Relaxed point defects in B (Pnnm)

Each is one defect in a periodic cell, named by the atoms that it adds and removes. Nearby atoms may have rearranged, and its site needn't be the most stable one. Unless it was free, the lattice is the bulk crystal's, which may come from another functional.

Mn in place of one B atom (B111Mn, charge +2, atomic moments summing to 2 μB), loosely relaxed in r2SCAN:
112
Lattice="10.0631 0 0 5.0315 -5.5995 -6.9355 5.0315 5.5995 -6.9355" pbc="T T T"
B 11.794 -0.518 -11.84
B 16.843 -0.517 -11.847
B 13.338 0.533 -11.844
B 18.382 0.529 -11.822
B 8.357 -1.228 -11.266
B 13.382 -1.216 -11.269
B 11.753 1.222 -11.266
B 16.801 1.233 -11.268
B 9.197 -2.684 -10.434
B 14.218 -2.676 -10.426
B 11.825 -1.52 -10.402
B 16.859 -1.531 -10.41
B 9.226 0.033 -10.368
B 10.884 -0.048 -10.383
B 14.258 0.047 -10.401
B 15.914 -0.039 -10.415
B 8.279 1.523 -10.359
B 13.323 1.522 -10.395
B 10.926 2.666 -10.415
B 15.954 2.682 -10.406
B 8.348 -1.244 -9.53
B 13.382 -1.235 -9.534
B 11.767 1.231 -9.524
B 16.779 1.228 -9.527
B 6.711 -0.569 -8.987
B 11.81 -0.531 -8.953
B 13.352 0.518 -8.957
B 8.296 0.518 -8.884
B 10.826 -3.33 -8.378
B 15.819 -3.341 -8.391
B 9.301 -2.287 -8.387
B 14.279 -2.323 -8.39
B 10.857 2.316 -8.384
B 15.86 2.298 -8.384
B 14.33 3.33 -8.38
B 9.316 3.371 -8.388
B 5.741 -1.641 -7.86
B 14.262 -4.058 -7.813
B 9.233 -4.018 -7.81
B 10.899 -1.597 -7.815
B 14.292 1.565 -7.809
B 9.288 1.686 -7.85
B 5.841 4.042 -7.813
B 10.893 4.052 -7.81
B 8.401 -5.467 -6.941
B 13.438 -5.481 -6.938
B 5.767 -4.333 -6.937
B 10.791 -4.329 -6.938
B 11.742 -2.868 -6.938
B 6.685 -2.81 -6.937
B 13.382 -2.785 -6.937
B 8.359 -2.725 -6.936
B 9.387 -1.299 -6.935
B 14.326 -1.305 -6.937
Mn 7.03 -0.293 -6.938
B 11.746 -0.104 -6.93
B 13.436 0.106 -6.947
B 8.914 0.281 -6.941
B 5.77 1.324 -6.94
B 10.804 1.278 -6.938
B 6.73 2.772 -6.939
B 11.769 2.778 -6.938
B 13.422 2.839 -6.937
B 8.386 2.894 -6.937
B 14.353 4.32 -6.937
B 9.329 4.355 -6.937
B 6.698 5.495 -6.928
B 11.721 5.486 -6.933
B 14.263 -4.058 -6.059
B 9.234 -4.019 -6.061
B 10.9 -1.597 -6.062
B 14.292 1.564 -6.064
B 5.841 4.04 -6.064
B 10.892 4.051 -6.068
B 5.741 -1.64 -6.018
B 9.287 1.686 -6.023
B 5.756 -3.343 -5.481
B 10.829 -3.334 -5.495
B 4.217 -2.325 -5.485
B 9.304 -2.292 -5.486
B 5.801 2.293 -5.493
B 10.859 2.312 -5.491
B 4.269 3.325 -5.497
B 9.318 3.368 -5.488
B 8.297 0.521 -4.99
B 6.718 -0.564 -4.891
B 11.811 -0.527 -4.921
B 13.354 0.522 -4.919
B 6.717 1.23 -4.351
B 11.768 1.231 -4.354
B 3.319 -1.234 -4.338
B 8.348 -1.243 -4.342
B 4.155 -2.675 -3.458
B 9.195 -2.681 -3.453
B 6.796 -1.53 -3.468
B 11.825 -1.52 -3.474
B 4.195 0.047 -3.474
B 5.851 -0.039 -3.463
B 9.227 0.034 -3.506
B 10.884 -0.048 -3.492
B 3.259 1.521 -3.478
B 8.279 1.525 -3.515
B 5.891 2.682 -3.453
B 10.926 2.665 -3.449
B 3.319 -1.216 -2.602
B 8.357 -1.227 -2.606
B 6.738 1.233 -2.611
B 11.754 1.222 -2.611
B 8.318 0.526 -2.054
B 1.73 -0.521 -2.034
B 6.777 -0.52 -2.03
B 3.274 0.53 -2.032

Mn in place of one B atom (B111Mn, atomic moments summing to 3.5 μB), loosely relaxed in r2SCAN:
112
Lattice="10.0631 0 0 5.0315 -5.5995 -6.9355 5.0315 5.5995 -6.9355" pbc="T T T"
B 11.795 -0.516 -11.833
B 16.85 -0.511 -11.844
B 13.339 0.535 -11.838
B 18.377 0.524 -11.813
B 8.363 -1.222 -11.26
B 13.379 -1.218 -11.268
B 11.756 1.226 -11.26
B 16.801 1.234 -11.259
B 9.206 -2.689 -10.437
B 14.229 -2.697 -10.442
B 11.824 -1.519 -10.4
B 16.862 -1.529 -10.417
B 9.223 0.041 -10.357
B 10.879 -0.042 -10.379
B 14.263 0.041 -10.403
B 15.915 -0.044 -10.414
B 13.323 1.52 -10.392
B 10.908 2.685 -10.399
B 15.944 2.691 -10.418
B 8.279 1.514 -10.348
B 8.348 -1.257 -9.533
B 13.379 -1.242 -9.538
B 11.776 1.233 -9.526
B 16.775 1.234 -9.527
B 6.701 -0.584 -8.991
B 11.809 -0.528 -8.956
B 13.356 0.514 -8.958
B 8.293 0.517 -8.871
B 10.817 -3.32 -8.382
B 15.814 -3.35 -8.389
B 9.295 -2.274 -8.391
B 14.268 -2.33 -8.385
B 10.875 2.317 -8.374
B 15.865 2.289 -8.392
B 14.343 3.332 -8.384
B 9.316 3.365 -8.383
B 5.727 -1.653 -7.88
B 14.259 -4.066 -7.815
B 9.225 -4.014 -7.807
B 10.893 -1.579 -7.809
B 14.298 1.56 -7.805
B 9.318 1.679 -7.832
B 5.853 4.039 -7.811
B 10.898 4.056 -7.81
B 8.403 -5.465 -6.942
B 13.438 -5.487 -6.94
B 5.767 -4.333 -6.938
B 10.795 -4.315 -6.938
B 11.735 -2.858 -6.937
B 6.678 -2.811 -6.937
B 13.375 -2.795 -6.937
B 8.353 -2.708 -6.938
B 9.368 -1.277 -6.937
B 14.324 -1.314 -6.936
Mn 6.982 -0.312 -6.936
B 11.749 -0.099 -6.933
B 13.441 0.102 -6.942
B 8.837 0.288 -6.938
B 5.779 1.325 -6.937
B 10.839 1.303 -6.938
B 6.739 2.757 -6.937
B 11.789 2.794 -6.938
B 13.434 2.848 -6.938
B 8.396 2.888 -6.937
B 14.362 4.317 -6.937
B 9.334 4.354 -6.937
B 6.7 5.492 -6.933
B 11.725 5.497 -6.935
B 14.259 -4.067 -6.058
B 9.225 -4.014 -6.066
B 10.893 -1.579 -6.069
B 14.298 1.56 -6.068
B 5.852 4.039 -6.066
B 10.898 4.056 -6.067
B 5.728 -1.653 -5.997
B 9.317 1.679 -6.04
B 5.753 -3.353 -5.485
B 10.818 -3.323 -5.492
B 4.208 -2.334 -5.489
B 9.296 -2.276 -5.483
B 5.802 2.287 -5.483
B 10.877 2.314 -5.501
B 4.281 3.33 -5.491
B 9.317 3.362 -5.492
B 8.293 0.521 -5.005
B 6.703 -0.58 -4.885
B 11.812 -0.524 -4.919
B 13.359 0.518 -4.916
B 11.776 1.233 -4.351
B 8.348 -1.258 -4.341
B 3.316 -1.242 -4.335
B 6.712 1.234 -4.35
B 6.799 -1.529 -3.46
B 11.825 -1.519 -3.477
B 4.2 0.041 -3.472
B 5.852 -0.044 -3.462
B 9.223 0.041 -3.519
B 10.879 -0.042 -3.497
B 3.26 1.52 -3.481
B 8.279 1.514 -3.527
B 5.881 2.689 -3.451
B 10.908 2.685 -3.467
B 4.166 -2.696 -3.441
B 9.206 -2.691 -3.442
B 3.316 -1.218 -2.604
B 8.364 -1.222 -2.614
B 6.739 1.234 -2.618
B 11.756 1.225 -2.617
B 8.314 0.521 -2.062
B 1.73 -0.519 -2.042
B 6.786 -0.514 -2.031
B 3.274 0.531 -2.036

Mn in place of one B atom (B111Mn, charge -2, atomic moments summing to 2 μB), loosely relaxed in r2SCAN:
112
Lattice="10.0631 0 0 5.0315 -5.5995 -6.9355 5.0315 5.5995 -6.9355" pbc="T T T"
B 11.793 -0.517 -11.829
B 16.852 -0.513 -11.835
B 13.339 0.548 -11.829
B 18.373 0.529 -11.804
B 8.373 -1.217 -11.251
B 13.38 -1.213 -11.269
B 11.754 1.227 -11.256
B 16.802 1.247 -11.258
B 14.231 -2.704 -10.461
B 15.934 2.693 -10.456
B 9.21 -2.69 -10.435
B 11.818 -1.515 -10.396
B 16.864 -1.518 -10.4
B 10.873 -0.037 -10.372
B 14.264 0.042 -10.399
B 15.919 -0.035 -10.399
B 13.328 1.519 -10.371
B 10.904 2.696 -10.413
B 9.212 0.05 -10.333
B 8.28 1.508 -10.329
B 8.347 -1.266 -9.529
B 13.376 -1.248 -9.541
B 11.775 1.236 -9.522
B 16.757 1.265 -9.54
B 6.698 -0.557 -8.976
B 11.807 -0.528 -8.957
B 13.356 0.505 -8.952
B 8.253 0.528 -8.817
B 15.807 -3.351 -8.389
B 10.81 -3.311 -8.384
B 9.299 -2.262 -8.405
B 14.263 -2.324 -8.38
B 10.874 2.319 -8.373
B 15.877 2.254 -8.388
B 14.37 3.307 -8.389
B 9.323 3.369 -8.383
B 15.78 -1.644 -7.901
B 14.251 -4.066 -7.819
B 9.212 -4.006 -7.797
B 10.891 -1.563 -7.801
B 14.324 1.524 -7.787
B 9.319 1.681 -7.827
B 5.869 4.026 -7.805
B 10.905 4.062 -7.816
B 8.404 -5.457 -6.955
B 13.44 -5.499 -6.964
B 13.447 0.101 -6.959
B 5.767 -4.328 -6.937
B 10.8 -4.301 -6.934
B 11.729 -2.852 -6.933
B 6.669 -2.793 -6.937
B 13.366 -2.8 -6.935
B 8.347 -2.676 -6.937
B 9.361 -1.264 -6.932
B 14.318 -1.323 -6.937
Mn 7.033 -0.458 -6.941
B 11.746 -0.093 -6.938
B 8.801 0.295 -6.903
B 5.857 1.248 -6.926
B 10.844 1.314 -6.941
B 6.749 2.73 -6.932
B 11.802 2.797 -6.942
B 13.449 2.833 -6.94
B 8.402 2.89 -6.939
B 14.361 4.301 -6.947
B 9.339 4.361 -6.941
B 6.694 5.489 -6.935
B 11.732 5.508 -6.941
B 14.251 -4.07 -6.054
B 9.208 -4.009 -6.068
B 10.889 -1.56 -6.075
B 14.316 1.528 -6.071
B 9.328 1.692 -6.052
B 5.866 4.033 -6.075
B 10.908 4.063 -6.067
B 5.721 -1.639 -5.982
B 5.747 -3.353 -5.484
B 10.803 -3.31 -5.482
B 4.204 -2.324 -5.497
B 9.296 -2.263 -5.466
B 5.804 2.263 -5.479
B 10.882 2.319 -5.507
B 4.298 3.322 -5.49
B 9.324 3.37 -5.497
B 8.238 0.522 -5.067
B 6.706 -0.556 -4.908
B 11.81 -0.518 -4.922
B 13.364 0.522 -4.913
B 11.778 1.239 -4.352
B 8.359 -1.304 -4.334
B 3.312 -1.24 -4.335
B 6.691 1.266 -4.332
B 9.209 0.048 -3.551
B 8.284 1.502 -3.552
B 6.796 -1.52 -3.484
B 11.815 -1.515 -3.487
B 4.2 0.042 -3.472
B 5.858 -0.041 -3.477
B 10.871 -0.038 -3.507
B 3.262 1.52 -3.477
B 10.908 2.698 -3.462
B 4.164 -2.699 -3.434
B 9.213 -2.694 -3.369
B 5.875 2.692 -3.44
B 3.314 -1.218 -2.607
B 8.375 -1.223 -2.633
B 11.748 1.224 -2.618
B 6.74 1.25 -2.62
B 8.305 0.518 -2.071
B 1.724 -0.528 -2.048
B 6.79 -0.517 -2.039
B 3.268 0.531 -2.037

Mn in place of one B atom (B111Mn, charge -4), loosely relaxed in r2SCAN:
112
Lattice="10.0631 0 0 5.0315 -5.5995 -6.9355 5.0315 5.5995 -6.9355" pbc="T T T"
B 12.034 0.458 -12.612
B 11.636 -0.925 -11.855
B 16.845 -0.506 -11.871
B 18.421 0.515 -11.88
B 13.537 0.738 -11.921
B 8.354 -1.253 -11.287
B 16.82 1.247 -11.302
B 13.36 -1.348 -11.233
B 11.788 1.429 -11.231
B 14.239 0.025 -10.47
B 8.315 1.515 -10.452
B 9.193 -2.725 -10.382
B 14.22 -2.696 -10.392
B 11.806 -1.55 -10.361
B 16.86 -1.507 -10.44
B 10.925 -0.063 -10.426
B 9.259 0.038 -10.431
B 15.91 -0.035 -10.443
B 13.368 1.522 -10.378
B 15.954 2.7 -10.38
B 10.92 2.697 -10.345
B 8.363 -1.216 -9.562
B 11.763 1.215 -9.586
B 16.802 1.235 -9.571
B 13.417 -1.263 -9.544
B 6.774 -0.505 -9
B 11.836 -0.518 -8.953
B 8.321 0.541 -8.998
B 13.35 0.501 -8.99
B 15.829 -3.226 -8.519
B 10.863 -3.291 -8.377
B 14.301 -2.255 -8.379
B 9.352 -2.248 -8.391
B 10.788 2.332 -8.408
B 15.806 2.253 -8.381
B 14.302 3.281 -8.364
B 9.228 3.379 -8.352
B 14.285 -4.057 -7.896
B 9.308 -3.985 -7.8
B 5.86 -1.554 -7.838
B 10.924 -1.549 -7.823
B 14.244 1.519 -7.814
B 9.227 1.605 -7.817
B 5.797 3.967 -7.799
B 10.813 4.086 -7.785
Mn 6.189 -4.777 -7.431
B 6.797 -2.834 -7.071
B 13.475 -5.501 -6.953
B 8.446 -2.693 -6.973
B 9.379 -1.229 -6.966
B 6.686 -0.141 -6.976
B 11.757 -0.071 -7.046
B 8.403 0.123 -6.959
B 13.437 0.082 -6.957
B 5.74 1.228 -6.958
B 10.804 1.309 -6.972
B 10.853 -4.266 -6.944
B 11.81 -2.805 -6.949
B 13.457 -2.784 -6.941
B 14.368 -1.314 -6.927
B 6.667 2.731 -6.932
B 11.702 2.788 -6.946
B 13.359 2.808 -6.945
B 8.33 2.856 -6.919
B 14.364 4.277 -6.926
B 9.218 4.371 -6.878
B 11.741 5.521 -6.91
B 8.294 -5.384 -6.742
B 14.384 -4.118 -6.161
B 9.39 -3.89 -6.051
B 5.901 -1.635 -6.103
B 10.928 -1.515 -6.076
B 14.219 1.488 -6.075
B 9.235 1.573 -6.076
B 10.827 4.059 -6.065
B 5.739 3.833 -5.997
B 5.973 -3.598 -5.752
B 10.9 -3.242 -5.517
B 4.321 -2.328 -5.52
B 9.347 -2.205 -5.526
B 5.704 2.163 -5.509
B 10.807 2.276 -5.482
B 4.208 3.218 -5.501
B 9.25 3.318 -5.478
B 6.761 -0.574 -4.899
B 11.812 -0.525 -4.904
B 8.296 0.505 -4.916
B 13.327 0.507 -4.868
B 8.359 -1.253 -4.329
B 3.317 -1.23 -4.311
B 6.702 1.205 -4.346
B 11.756 1.204 -4.309
B 4.197 -2.697 -3.63
B 5.836 -0.06 -3.453
B 10.882 -0.065 -3.466
B 9.223 0.024 -3.471
B 8.288 1.496 -3.481
B 10.92 2.7 -3.452
B 9.237 -2.699 -3.402
B 6.791 -1.524 -3.442
B 11.825 -1.505 -3.434
B 4.174 0.038 -3.418
B 3.231 1.492 -3.403
B 5.851 2.664 -3.402
B 3.31 -1.263 -2.575
B 8.347 -1.244 -2.589
B 6.733 1.217 -2.614
B 11.72 1.249 -2.562
B 1.661 -0.628 -1.974
B 6.76 -0.516 -2.017
B 8.292 0.526 -2.041
B 3.249 0.57 -1.891

Mn in place of one B atom (B111Mn, charge -3, atomic moments summing to 2.8 μB), loosely relaxed in r2SCAN:
112
Lattice="10.0631 0 0 5.0315 -5.5995 -6.9355 5.0315 5.5995 -6.9355" pbc="T T T"
B 13.339 0.218 -13.537
B 12.007 0.465 -12.516
B 16.839 -0.512 -11.865
B 18.391 0.533 -11.869
B 13.536 0.771 -11.883
B 11.65 -0.967 -11.849
B 8.355 -1.244 -11.294
B 16.811 1.245 -11.299
B 13.354 -1.354 -11.233
B 11.798 1.477 -11.199
B 10.934 -0.054 -10.456
B 14.239 0.029 -10.456
B 9.193 -2.713 -10.398
B 14.221 -2.693 -10.433
B 16.861 -1.506 -10.426
B 15.908 -0.036 -10.435
B 9.263 0.051 -10.442
B 8.31 1.524 -10.434
B 13.382 1.544 -10.36
B 15.966 2.701 -10.402
B 11.804 -1.554 -10.344
B 10.925 2.716 -10.329
B 8.371 -1.214 -9.57
B 11.766 1.222 -9.57
B 16.803 1.238 -9.572
B 13.42 -1.265 -9.548
B 6.786 -0.499 -8.996
B 11.839 -0.513 -8.957
B 8.328 0.541 -8.995
B 13.345 0.504 -8.984
B 15.836 -3.22 -8.52
B 10.85 -3.292 -8.387
B 9.338 -2.257 -8.404
B 14.317 -2.262 -8.392
B 10.797 2.342 -8.41
B 15.821 2.261 -8.399
B 14.324 3.302 -8.377
B 9.247 3.385 -8.356
B 14.269 -4.019 -7.852
B 9.285 -4.01 -7.823
B 5.856 -1.563 -7.832
B 10.904 -1.547 -7.836
B 14.252 1.536 -7.828
B 9.236 1.611 -7.828
B 5.831 3.979 -7.81
B 10.82 4.094 -7.784
Mn 6.158 -4.878 -7.355
B 6.765 -2.842 -7.057
B 11.748 -0.077 -7.056
B 10.847 -4.27 -6.955
B 11.79 -2.796 -6.963
B 8.424 -2.713 -6.987
B 9.36 -1.235 -6.981
B 6.696 -0.136 -7.025
B 8.403 0.126 -6.977
B 13.438 0.094 -6.975
B 5.746 1.23 -6.981
B 10.807 1.31 -6.991
B 11.712 2.795 -6.959
B 13.372 2.825 -6.962
B 13.5 -5.472 -6.936
B 13.433 -2.753 -6.939
B 14.374 -1.299 -6.935
B 6.68 2.727 -6.948
B 8.338 2.853 -6.93
B 14.39 4.292 -6.931
B 9.218 4.375 -6.862
B 11.756 5.526 -6.932
B 14.301 -4.047 -6.1
B 9.379 -3.891 -6.064
B 5.894 -1.611 -6.095
B 10.907 -1.513 -6.089
B 14.231 1.499 -6.097
B 9.245 1.571 -6.085
B 10.836 4.056 -6.06
B 5.756 3.819 -6.004
B 5.912 -3.552 -5.677
B 10.89 -3.244 -5.524
B 4.303 -2.319 -5.522
B 9.33 -2.207 -5.534
B 5.715 2.157 -5.523
B 10.829 2.266 -5.51
B 4.215 3.223 -5.514
B 9.258 3.307 -5.482
B 6.764 -0.574 -4.896
B 11.811 -0.517 -4.925
B 8.302 0.509 -4.925
B 13.334 0.513 -4.903
B 6.712 1.211 -4.354
B 11.761 1.227 -4.354
B 3.327 -1.223 -4.334
B 8.36 -1.246 -4.333
B 4.187 -2.682 -3.56
B 11.843 -1.512 -3.472
B 10.893 -0.058 -3.489
B 4.192 0.049 -3.46
B 5.851 -0.048 -3.456
B 9.232 0.034 -3.481
B 3.232 1.505 -3.454
B 8.294 1.504 -3.493
B 9.251 -2.678 -3.394
B 6.8 -1.51 -3.428
B 5.85 2.665 -3.402
B 10.907 2.711 -3.407
B 3.319 -1.23 -2.592
B 8.358 -1.228 -2.592
B 6.744 1.23 -2.616
B 11.738 1.214 -2.588
B 1.724 -0.599 -2.033
B 6.778 -0.497 -2.01
B 8.311 0.545 -2.046
B 3.299 0.558 -1.981

Mn in place of one B atom (B111Mn, charge -1, atomic moments summing to 2.6 μB), loosely relaxed in r2SCAN:
112
Lattice="10.0631 0 0 5.0315 -5.5995 -6.9355 5.0315 5.5995 -6.9355" pbc="T T T"
B 11.795 -0.524 -11.83
B 16.85 -0.523 -11.837
B 13.339 0.533 -11.834
B 18.376 0.519 -11.81
B 8.369 -1.226 -11.253
B 13.381 -1.222 -11.267
B 11.754 1.219 -11.255
B 16.806 1.241 -11.263
B 9.207 -2.696 -10.447
B 14.231 -2.705 -10.448
B 11.823 -1.522 -10.397
B 16.862 -1.528 -10.402
B 10.876 -0.045 -10.372
B 14.265 0.037 -10.401
B 15.918 -0.04 -10.407
B 13.324 1.513 -10.385
B 10.907 2.687 -10.41
B 15.945 2.685 -10.428
B 9.217 0.039 -10.343
B 8.284 1.503 -10.338
B 8.346 -1.268 -9.532
B 13.379 -1.249 -9.538
B 11.776 1.229 -9.522
B 16.767 1.248 -9.544
B 6.7 -0.557 -8.98
B 11.81 -0.534 -8.955
B 13.36 0.504 -8.956
B 8.26 0.514 -8.83
B 15.808 -3.358 -8.389
B 10.82 -3.32 -8.379
B 9.297 -2.272 -8.394
B 14.267 -2.327 -8.38
B 10.876 2.307 -8.37
B 15.879 2.259 -8.381
B 14.356 3.313 -8.382
B 9.322 3.359 -8.379
B 15.791 -1.653 -7.912
B 14.255 -4.072 -7.815
B 9.22 -4.014 -7.803
B 10.893 -1.579 -7.807
B 14.325 1.532 -7.799
B 9.318 1.673 -7.828
B 5.861 4.021 -7.807
B 10.906 4.049 -7.81
B 8.407 -5.469 -6.942
B 13.44 -5.5 -6.94
B 5.77 -4.336 -6.935
B 10.797 -4.313 -6.935
B 11.735 -2.858 -6.934
B 6.67 -2.803 -6.935
B 13.375 -2.8 -6.935
B 8.352 -2.697 -6.936
B 9.371 -1.27 -6.935
B 14.332 -1.322 -6.934
Mn 7.021 -0.474 -6.932
B 11.753 -0.1 -6.93
B 13.45 0.096 -6.944
B 8.795 0.287 -6.93
B 5.851 1.244 -6.933
B 10.84 1.298 -6.937
B 6.749 2.734 -6.934
B 11.798 2.78 -6.936
B 13.448 2.826 -6.937
B 8.404 2.883 -6.935
B 14.365 4.302 -6.937
B 9.341 4.35 -6.935
B 6.7 5.484 -6.93
B 11.727 5.495 -6.932
B 14.254 -4.073 -6.054
B 9.219 -4.014 -6.065
B 10.893 -1.579 -6.068
B 14.323 1.532 -6.068
B 5.86 4.022 -6.068
B 10.907 4.049 -6.063
B 5.727 -1.655 -5.96
B 9.32 1.675 -6.041
B 5.747 -3.361 -5.481
B 10.819 -3.321 -5.49
B 4.205 -2.331 -5.491
B 9.296 -2.274 -5.477
B 5.814 2.261 -5.488
B 10.88 2.305 -5.501
B 4.293 3.312 -5.492
B 9.324 3.357 -5.492
B 8.256 0.516 -5.043
B 6.697 -0.554 -4.89
B 11.813 -0.528 -4.917
B 13.363 0.511 -4.914
B 11.776 1.23 -4.351
B 8.343 -1.271 -4.339
B 3.315 -1.248 -4.331
B 6.703 1.246 -4.326
B 6.798 -1.529 -3.469
B 11.822 -1.522 -3.479
B 4.2 0.037 -3.468
B 5.854 -0.04 -3.461
B 9.216 0.038 -3.531
B 10.875 -0.045 -3.5
B 3.26 1.514 -3.481
B 8.284 1.503 -3.534
B 10.907 2.688 -3.451
B 4.168 -2.704 -3.433
B 9.208 -2.698 -3.419
B 5.883 2.684 -3.446
B 3.317 -1.224 -2.602
B 8.369 -1.226 -2.619
B 6.744 1.243 -2.608
B 11.753 1.218 -2.617
B 8.312 0.516 -2.062
B 1.728 -0.529 -2.042
B 6.786 -0.527 -2.033
B 3.272 0.527 -2.035

Mn in place of one B atom (B111Mn, charge +1, atomic moments summing to 2.8 μB), loosely relaxed in r2SCAN:
112
Lattice="10.0631 0 0 5.0315 -5.5995 -6.9355 5.0315 5.5995 -6.9355" pbc="T T T"
B 11.789 -0.515 -11.84
B 16.838 -0.516 -11.85
B 13.333 0.531 -11.845
B 18.378 0.527 -11.824
B 8.354 -1.224 -11.271
B 13.373 -1.219 -11.272
B 11.75 1.224 -11.266
B 16.798 1.233 -11.271
B 9.195 -2.692 -10.438
B 14.223 -2.69 -10.434
B 11.822 -1.519 -10.405
B 16.861 -1.534 -10.421
B 9.223 0.035 -10.375
B 10.875 -0.043 -10.386
B 14.256 0.044 -10.408
B 15.906 -0.037 -10.423
B 8.272 1.522 -10.363
B 13.313 1.52 -10.4
B 10.903 2.684 -10.417
B 15.941 2.69 -10.408
B 8.341 -1.244 -9.54
B 13.375 -1.237 -9.54
B 11.767 1.232 -9.53
B 16.777 1.225 -9.534
B 6.703 -0.572 -8.996
B 11.804 -0.527 -8.961
B 13.349 0.516 -8.964
B 8.292 0.516 -8.892
B 10.821 -3.327 -8.383
B 15.812 -3.344 -8.394
B 9.292 -2.281 -8.389
B 14.269 -2.322 -8.391
B 10.859 2.313 -8.384
B 15.857 2.296 -8.388
B 14.325 3.334 -8.382
B 9.309 3.368 -8.389
B 5.732 -1.644 -7.888
B 9.291 1.681 -7.852
B 14.257 -4.059 -7.816
B 9.227 -4.016 -7.815
B 10.891 -1.592 -7.819
B 14.287 1.567 -7.814
B 5.837 4.043 -7.818
B 10.888 4.051 -7.814
B 8.396 -5.468 -6.945
B 13.434 -5.481 -6.944
B 5.762 -4.328 -6.941
B 10.787 -4.324 -6.942
B 11.736 -2.863 -6.942
B 6.677 -2.806 -6.941
B 13.378 -2.784 -6.941
B 8.353 -2.721 -6.94
B 9.378 -1.293 -6.939
B 14.325 -1.304 -6.94
Mn 7.001 -0.302 -6.943
B 11.742 -0.101 -6.936
B 13.431 0.104 -6.946
B 8.877 0.282 -6.942
B 5.765 1.325 -6.944
B 10.81 1.286 -6.942
B 6.726 2.772 -6.943
B 11.768 2.781 -6.941
B 13.419 2.843 -6.941
B 8.384 2.892 -6.942
B 14.351 4.32 -6.94
B 9.324 4.352 -6.941
B 6.694 5.498 -6.937
B 11.715 5.488 -6.937
B 14.257 -4.059 -6.063
B 9.228 -4.017 -6.066
B 10.892 -1.593 -6.065
B 14.288 1.566 -6.068
B 5.838 4.041 -6.067
B 10.887 4.051 -6.071
B 5.733 -1.644 -5.998
B 9.29 1.681 -6.028
B 5.751 -3.347 -5.488
B 10.824 -3.332 -5.5
B 4.208 -2.326 -5.491
B 9.296 -2.286 -5.492
B 5.797 2.291 -5.497
B 10.86 2.309 -5.498
B 4.266 3.329 -5.5
B 9.311 3.365 -5.494
B 8.294 0.519 -4.991
B 6.707 -0.566 -4.89
B 11.806 -0.525 -4.921
B 13.351 0.519 -4.919
B 6.714 1.226 -4.352
B 11.766 1.231 -4.355
B 3.311 -1.238 -4.339
B 8.34 -1.243 -4.34
B 4.161 -2.69 -3.457
B 9.195 -2.691 -3.461
B 6.798 -1.533 -3.466
B 11.822 -1.52 -3.477
B 4.194 0.043 -3.475
B 5.844 -0.037 -3.462
B 9.223 0.034 -3.507
B 10.876 -0.043 -3.496
B 3.25 1.52 -3.482
B 8.272 1.523 -3.518
B 5.879 2.691 -3.458
B 10.905 2.683 -3.458
B 3.311 -1.219 -2.608
B 8.354 -1.225 -2.61
B 6.735 1.233 -2.615
B 11.752 1.224 -2.619
B 8.313 0.524 -2.059
B 1.724 -0.518 -2.042
B 6.772 -0.519 -2.034
B 3.268 0.529 -2.038

Mn in place of one B atom (B111Mn, charge +4, atomic moments summing to 2.2 μB), loosely relaxed in r2SCAN:
112
Lattice="10.0631 0 0 5.0315 -5.5995 -6.9355 5.0315 5.5995 -6.9355" pbc="T T T"
B 11.816 -0.538 -11.829
B 16.828 -0.508 -11.832
B 13.346 0.528 -11.846
B 18.348 0.53 -11.844
B 8.346 -1.219 -11.268
B 13.397 -1.222 -11.261
B 11.742 1.226 -11.309
B 16.789 1.235 -11.27
B 9.194 -2.665 -10.36
B 11.823 -1.527 -10.38
B 16.861 -1.515 -10.399
B 10.872 -0.044 -10.396
B 15.909 -0.037 -10.398
B 9.228 0.053 -10.409
B 14.265 0.057 -10.401
B 8.283 1.536 -10.409
B 13.312 1.545 -10.427
B 10.932 2.689 -10.392
B 15.946 2.681 -10.426
B 14.223 -2.676 -10.341
B 8.348 -1.213 -9.534
B 13.374 -1.206 -9.533
B 11.756 1.235 -9.548
B 16.794 1.237 -9.538
B 6.77 -0.515 -8.958
B 11.798 -0.51 -8.955
B 8.31 0.538 -8.964
B 13.336 0.549 -8.969
B 10.841 -3.308 -8.382
B 15.831 -3.294 -8.405
B 9.289 -2.266 -8.38
B 14.314 -2.251 -8.383
B 10.821 2.301 -8.39
B 15.827 2.272 -8.407
B 9.316 3.329 -8.428
B 14.301 3.333 -8.398
B 5.819 4.007 -7.868
B 9.277 -4.01 -7.81
B 14.226 -3.971 -7.831
B 5.839 -1.562 -7.805
B 10.872 -1.559 -7.811
B 9.235 1.584 -7.817
B 14.268 1.601 -7.812
B 10.872 4.064 -7.824
B 8.461 -5.352 -6.942
B 13.525 -5.372 -6.938
Mn 5.946 -4.921 -6.942
B 10.844 -4.307 -6.937
B 6.716 -2.854 -6.937
B 11.744 -2.828 -6.936
B 8.381 -2.748 -6.936
B 13.395 -2.707 -6.937
B 9.32 -1.268 -6.935
B 14.353 -1.246 -6.936
B 6.697 -0.114 -6.931
B 11.702 -0.103 -6.931
B 8.407 0.12 -6.941
B 13.444 0.167 -6.941
B 5.762 1.273 -6.937
B 10.795 1.303 -6.936
B 6.695 2.779 -6.936
B 11.741 2.792 -6.935
B 8.392 2.872 -6.935
B 13.404 2.902 -6.934
B 9.304 4.319 -6.936
B 14.408 4.367 -6.934
B 7.363 4.452 -6.923
B 11.76 5.48 -6.929
B 9.276 -4.01 -6.06
B 5.838 -1.564 -6.071
B 10.873 -1.56 -6.064
B 9.234 1.584 -6.05
B 14.268 1.6 -6.056
B 10.87 4.065 -6.051
B 14.228 -3.971 -6.04
B 5.818 4.005 -6.005
B 5.77 -3.298 -5.473
B 10.842 -3.312 -5.489
B 4.253 -2.251 -5.489
B 9.29 -2.269 -5.493
B 5.766 2.268 -5.464
B 10.821 2.3 -5.48
B 4.242 3.328 -5.47
B 9.317 3.326 -5.443
B 6.772 -0.512 -4.913
B 11.8 -0.508 -4.918
B 8.312 0.541 -4.908
B 13.338 0.551 -4.904
B 3.312 -1.207 -4.338
B 8.347 -1.213 -4.336
B 6.73 1.237 -4.335
B 11.756 1.235 -4.327
B 4.161 -2.676 -3.529
B 9.194 -2.666 -3.523
B 6.798 -1.515 -3.475
B 11.824 -1.526 -3.493
B 5.845 -0.038 -3.476
B 10.871 -0.044 -3.477
B 4.202 0.056 -3.469
B 9.228 0.052 -3.464
B 8.284 1.536 -3.46
B 10.935 2.687 -3.476
B 3.25 1.545 -3.443
B 5.884 2.679 -3.434
B 3.332 -1.219 -2.609
B 8.346 -1.219 -2.6
B 6.726 1.232 -2.603
B 11.742 1.225 -2.567
B 1.747 -0.539 -2.046
B 6.762 -0.513 -2.041
B 3.28 0.525 -2.026
B 8.282 0.524 -2.029
